Relaxed crystal structures

Al3Si (Pm-3m), relaxed in r2SCAN+rVV10:
{"group": "Pm-3m", "cell": {"a": 3.937}, "sites": [["Al", "3c", 0, 0.5, 0.5], ["Si", "1a", 0, 0, 0]]}

Tm13In2 (P-1), relaxed in r2SCAN+rVV10:
{"group": "P-1", "cell": {"a": 6.58, "b": 8.33, "c": 8.676, "alpha": 66.8, "beta": 78.83, "gamma": 82.76}, "sites": [["Tm", "1a", 0, 0, 0], ["Tm", "2i", 0.1192, 0.4839, 0.7411], ["Tm", "2i", 0.2012, 0.2237, 0.1538], ["Tm", "2i", 0.2558, 0.941, 0.5794], ["Tm", "2i", 0.3086, 0.6576, 0.9735], ["Tm", "2i", 0.3678, 0.4112, 0.3915], ["Tm", "2i", 0.4846, 0.1452, 0.7947], ["In", "2i", 0.062, 0.7679, 0.3773]]}

Tm13In2 (C2/m), relaxed in r2SCAN+rVV10:
{"group": "C2/m", "cell": {"a": 12.432, "b": 10.498, "c": 12.982, "beta": 93.56}, "sites": [["In", "4i", 0.1651, 0, 0.9201], ["Tm", "4i", 0.3638, 0, 0.5188], ["Tm", "4i", 0.5722, 0, 0.1135], ["In", "4i", 0.7729, 0, 0.7217], ["Tm", "4i", 0.9608, 0, 0.3121], ["Tm", "8j", 0.1723, 0.3385, 0.9203], ["Tm", "8j", 0.3683, 0.3354, 0.5242], ["Tm", "8j", 0.5597, 0.3394, 0.1201], ["Tm", "8j", 0.7675, 0.3298, 0.7204], ["Tm", "8j", 0.9586, 0.3426, 0.3191]]}

PaSc (P4/mmm), relaxed in r2SCAN+rVV10:
{"group": "P4/mmm", "cell": {"a": 3.146, "c": 4.882}, "sites": [["Pa", "1a", 0, 0, 0], ["Sc", "1d", 0.5, 0.5, 0.5]]}

PaSc (R-3m), relaxed in r2SCAN+rVV10:
{"group": "R-3m", "cell": {"a": 3.211, "c": 16.118}, "sites": [["Pa", "3a", 0, 0, 0], ["Sc", "3b", 0, 0, 0.5]]}
